Relaxed surfaces of Se2ZnLi2 (Pmn21)

Miller indices refer to the conventional cell with roughly a = 4.1 Å, b = 8.3 Å, c = 5.9 Å. A slab's termination, or an adsorbate's site, needn't be the most stable one. Unless it was free, the lattice is the bulk crystal's, which may come from another functional.

A (010) slab (8 Li, 8 Se and 4 Zn atoms), relaxed in r2SCAN+rVV10:
20
Lattice="4.0585 0 0 0 5.9677 0 0 0 28.7" pbc="T T F"
Se 2.029 3.007 6.948
Zn 0 1.921 7.443
Li 2.029 4.681 8.854
Se 0 0.247 9.201
Li 2.029 1.699 9.281
Li 0 4.664 11.159
Se 2.029 3.24 11.253
Li 0 1.679 11.526
Zn 2.029 4.468 13.427
Se 0 5.881 13.4
Zn 0 1.484 15.274
Se 2.029 2.897 15.3
Li 2.029 4.663 17.174
Se 0 0.256 17.447
Li 2.029 1.681 17.541
Li 0 4.683 19.419
Se 2.029 3.231 19.499
Li 0 1.697 19.846
Zn 2.029 4.905 21.257
Se 0 0.023 21.752

A (010) slab (8 Li, 8 Se and 4 Zn atoms), relaxed in r2SCAN+rVV10:
20
Lattice="4.0585 0 0 0 5.9677 0 0 0 28.6937" pbc="T T F"
Li 0 4.684 6.96
Se 2.029 3.289 7.112
Li 0 2.034 7.877
Zn 2.029 4.478 9.247
Se 0 5.912 9.27
Zn 0 1.512 11.16
Se 2.029 2.936 11.18
Li 2.029 4.687 13.058
Se 0 0.275 13.316
Li 2.029 1.704 13.422
Li 0 4.688 15.272
Se 2.029 3.258 15.378
Li 0 1.703 15.636
Zn 2.029 4.496 17.534
Se 0 5.92 17.513
Zn 0 1.494 19.447
Se 2.029 2.928 19.424
Li 2.029 5.018 20.817
Se 0 0.306 21.582
Li 2.029 1.7 21.734

A (101) slab (16 Li, 16 Se and 8 Zn atoms), relaxed in r2SCAN+rVV10 with the first 14 atoms held:
40
Lattice="7.217 0 0 0 8.2349 0 0 0 27.4838" pbc="T T F"
Li 0.295 3.199 12.065
Li 3.903 5.035 12.065
Se 1.309 0.955 12.755
Se 4.917 7.28 12.755
Se 5.189 3.081 12.94
Se 1.581 5.154 12.94
Zn 6.219 0.915 13.64
Zn 2.611 7.32 13.64
Li 2.76 2.837 13.742
Li 6.369 5.398 13.742
Li 5.229 3.199 15.421
Li 1.621 5.035 15.421
Se 6.244 0.955 16.111
Se 2.635 7.28 16.111
Li 6.071 1.11 8.523
Li 2.578 3.171 8.756
Li 6.186 5.076 8.774
Se 3.643 0.98 9.322
Se 7.181 7.297 9.312
Se 0.211 3.02 9.497
Se 3.863 5.139 9.56
Zn 1.368 0.836 10.291
Zn 4.886 7.317 10.294
Li 1.467 5.517 10.38
Li 4.932 2.902 10.463
Se 2.906 3.101 16.277
Se 6.495 5.118 16.34
Zn 0.315 7.263 16.948
Zn 3.925 0.955 16.979
Li 0.504 2.861 17.149
Li 4.045 5.405 17.127
Li 2.995 3.321 18.779
Li 6.275 4.626 18.872
Se 0.328 7.185 19.449
Se 3.996 1.132 19.458
Zn 5.142 7.343 19.608
Zn 1.609 0.934 19.652
Se 0.675 3.061 19.728
Se 4.105 5.284 19.737
Li 1.732 5.25 20.35

A (122) slab (20 Li, 20 Se and 10 Zn atoms), relaxed in r2SCAN+rVV10 with the first 10 atoms held:
50
Lattice="10.0747 0 0 -3.535 9.5357 0 0 0 22.7116" pbc="T T F"
Zn 7.46 2.583 11.219
Se -0.145 2.651 11.182
Zn 0.788 0.397 11.335
Se 3.257 0.396 11.257
Li 4.165 4.776 11.276
Li 5.801 7.28 11.348
Se 6.722 4.96 11.445
Li -0.872 5.088 11.46
Se 3.32 7.356 11.452
Li 0.762 7.593 11.529
Se -0.235 2.934 6.969
Se 6.474 5.12 6.953
Li 5.822 0.147 7.145
Se 3.372 0.192 7.222
Li 0.666 7.279 7.235
Li 5.735 7.522 7.182
Se 3.242 7.34 7.294
Li 0.983 0.906 7.682
Zn 7.642 3.183 7.715
Zn 4.259 5.146 7.694
Zn 0.548 3.782 9.045
Zn 4.051 1.511 9.156
Se 6.538 1.583 9.153
Se 3.071 3.785 9.221
Li 7.408 6.05 9.196
Li -0.986 8.51 9.224
Se 6.596 8.601 9.314
Se -0.099 6.19 9.403
Li 2.352 6.296 9.417
Li 4.044 8.771 9.424
Se 6.649 1.444 13.232
Zn 4.178 1.466 13.272
Se 6.511 8.656 13.307
Li 0.888 3.586 13.425
Zn 4.019 8.729 13.419
Li 2.578 6.122 13.499
Se 3.467 3.818 13.634
Li 5.997 3.879 13.614
Se 0.035 6.153 13.591
Li 7.532 6.284 13.758
Zn 1.056 0.569 14.809
Zn 1.011 7.915 14.879
Se 3.379 0.363 15.377
Li 7.729 2.473 15.378
Li 4.633 5.554 15.468
Se 3.273 7.673 15.472
Li -0.79 4.865 15.638
Se 0.176 2.539 15.695
Se 6.891 4.815 15.685
Li 2.645 2.772 15.76

A (100) slab (12 Li, 12 Se and 6 Zn atoms), relaxed in r2SCAN+rVV10:
30
Lattice="5.9677 0 0 0 8.2349 0 0 0 24.2062" pbc="T T F"
Se 2.862 0.961 6.889
Li 1.761 3.272 6.901
Se 3.421 5.087 7
Li 4.467 2.783 7.446
Zn 4.109 7.298 7.494
Zn 1.633 0.94 8.986
Se 0.386 3.103 9.009
Li 1.811 5.368 8.991
Li 4.797 5.047 9.077
Se 0.011 7.3 9.073
Se 3.008 0.952 11.055
Li 4.771 2.841 11.083
Li 1.789 3.201 11.077
Se 3.339 5.159 11.103
Zn 4.601 7.321 11.125
Zn 1.617 0.913 13.082
Se 0.355 3.076 13.104
Li 4.773 5.034 13.129
Li 1.787 5.394 13.123
Se 0.024 7.283 13.151
Se 2.994 0.935 15.134
Li 1.813 3.187 15.129
Li 4.795 2.867 15.215
Se 3.37 5.132 15.197
Zn 4.616 7.295 15.22
Zn 1.125 0.937 16.712
Li 1.483 5.452 16.761
Se 0.437 3.148 17.206
Li 4.745 4.963 17.305
Se 5.846 7.274 17.317
